Relaxed point defects in CdMg2Te3 (Cmc21)

Each is one defect in a periodic cell, named by the atoms that it adds and removes. Nearby atoms may have rearranged, and its site needn't be the most stable one. Unless it was free, the lattice is the bulk crystal's, which may come from another functional.

Li in place of one Mg atom (Cd8LiMg15Te24, charge +1), loosely relaxed in r2SCAN+rVV10:
48
Lattice="0 -7.9124 7.4797 0 -7.9124 -7.4797 13.7082 0 0" pbc="T T T"
Te 2.444 -9.237 -4.829
Te 11.38 -9.158 -4.743
Te 9.104 -5.228 -4.715
Te 6.889 -9.279 -4.638
Te 4.447 -5.289 -4.605
Te 13.643 -5.258 -4.59
Cd 0.062 -10.345 -3.868
Mg 2.186 -6.699 -3.814
Cd 6.813 -6.592 -3.786
Mg 4.628 -10.586 -3.714
Mg 9.183 -10.547 -3.733
Mg 11.322 -6.566 -3.749
Te 11.358 -14.56 -1.003
Te 2.368 -14.497 -0.96
Te 4.702 -10.641 -0.975
Te 9.38 -10.582 -0.96
Te 0.35 -9.678 -1.039
Te 1.721 -7.185 -1.028
Te 11.182 -6.492 -0.972
Te 4.578 -2.714 -0.963
Te 9.139 -2.649 -0.98
Te 6.85 -14.483 -0.883
Te 6.822 -6.681 -0.941
Te 0.017 -2.658 -0.899
Mg 2.334 -1.342 -0.116
Mg 9.141 -13.178 -0.002
Cd 6.994 -9.372 -0.007
Mg 11.472 -9.037 0.008
Mg 8.976 -5.214 0.039
Mg 11.397 -1.37 -0.042
Cd 6.875 -1.309 0.023
Mg 4.608 -13.165 0.084
Cd 13.497 -5.3 0.065
Cd 13.701 -13.772 0.209
Mg 4.881 -5.169 0.167
Li 2.765 -9.427 0.307
Te 6.86 -9.286 2.821
Te 11.409 -9.183 2.776
Te 4.5 -5.301 2.839
Te 9.108 -5.249 2.811
Te 2.343 -9.191 2.889
Te 13.681 -5.184 2.898
Mg 4.569 -10.563 3.736
Mg 9.153 -10.535 3.72
Mg 2.211 -6.6 3.733
Mg 11.398 -6.559 3.681
Cd 0.026 -10.44 3.75
Cd 6.834 -6.639 3.77

Li in place of one Mg atom (Cd16LiMg31Te48, charge -1), relaxed in r2SCAN+rVV10:
96
Lattice="0 -15.8248 0 -13.7082 -7.9124 0 0 -7.9124 -14.9594" pbc="T T T"
Li -11.411 -25.058 -14.955
Te -11.391 -25.029 -12.219
Te -9.176 -21.078 -12.181
Te -4.544 -21.074 -12.178
Te -11.397 -17.115 -12.18
Te -2.308 -17.124 -12.179
Te -9.166 -13.155 -12.181
Te -4.541 -13.162 -12.177
Te -2.313 -9.204 -12.175
Te -6.858 -25.087 -12.128
Te -13.704 -21.127 -12.133
Te -0.004 -21.121 -12.129
Te -6.855 -17.172 -12.12
Cd -13.657 -26.334 -11.236
Mg -9.19 -26.346 -11.239
Mg -11.417 -22.465 -11.24
Cd -6.864 -22.409 -11.231
Mg -2.289 -22.41 -11.232
Mg -9.154 -18.469 -11.233
Mg -4.551 -18.457 -11.23
Mg -11.416 -14.493 -11.238
Cd -6.863 -14.486 -11.225
Mg -2.287 -14.509 -11.237
Mg -4.566 -10.544 -11.231
Cd 0.001 -10.545 -11.224
Te -11.395 -22.437 -8.437
Te -6.855 -22.393 -8.386
Te -9.169 -18.485 -8.442
Te -4.542 -18.486 -8.437
Te -0.007 -18.437 -8.382
Te -11.395 -14.53 -8.445
Te -6.854 -14.48 -8.384
Te -2.315 -14.529 -8.44
Te -9.165 -10.575 -8.436
Te -4.539 -10.573 -8.437
Te 0 -10.523 -8.386
Te -2.316 -6.617 -8.439
Mg -11.416 -25.057 -7.495
Cd -13.706 -21.115 -7.471
Mg -9.152 -21.1 -7.482
Mg -4.561 -21.101 -7.483
Cd -6.857 -17.159 -7.47
Mg -11.414 -17.143 -7.474
Mg -2.293 -17.144 -7.482
Mg -9.151 -13.187 -7.483
Mg -4.559 -13.189 -7.482
Cd -6.857 -9.248 -7.474
Mg -2.293 -9.231 -7.481
Cd 0.001 -5.286 -7.473
Te -9.171 -21.071 -4.698
Te -11.397 -17.122 -4.7
Te -2.316 -17.119 -4.694
Te -9.173 -13.168 -4.699
Te -4.542 -13.164 -4.695
Te -11.394 -9.206 -4.701
Te -2.309 -9.209 -4.699
Te -4.54 -5.251 -4.695
Te -6.858 -17.17 -4.641
Te -13.706 -13.217 -4.642
Te 0 -13.209 -4.641
Te -6.855 -9.256 -4.638
Mg -11.415 -22.416 -3.735
Mg -9.155 -18.459 -3.694
Mg -4.564 -18.459 -3.736
Cd -13.705 -18.445 -3.67
Mg -11.414 -14.512 -3.694
Cd -6.861 -14.491 -3.722
Mg -2.29 -14.502 -3.738
Mg -9.153 -10.555 -3.741
Cd -13.706 -10.538 -3.732
Mg -4.554 -10.545 -3.741
Cd -6.862 -6.573 -3.729
Mg -2.292 -6.597 -3.733
Te -11.398 -22.437 -0.951
Te -4.538 -18.48 -0.952
Te -2.313 -14.53 -0.954
Te -9.168 -10.576 -0.955
Te -4.54 -10.57 -0.955
Te -9.211 -18.467 -0.946
Te -13.665 -18.398 -0.876
Te -11.389 -14.582 -0.946
Te -6.857 -14.48 -0.892
Te -6.859 -6.568 -0.897
Te -2.313 -6.614 -0.949
Te -0.004 -2.61 -0.902
Mg -9.151 -21.052 -0.027
Cd -6.906 -17.19 -0.024
Mg -2.293 -17.141 -0.009
Cd -13.653 -13.228 -0.028
Mg -9.194 -13.214 -0.027
Mg -4.562 -13.189 -0.013
Cd -0.005 -13.142 -0.022
Mg -2.257 -9.251 -0.022
Mg -11.416 -9.227 -0.015
Cd -6.855 -9.248 -0.002
Mg -4.558 -5.274 -0.013
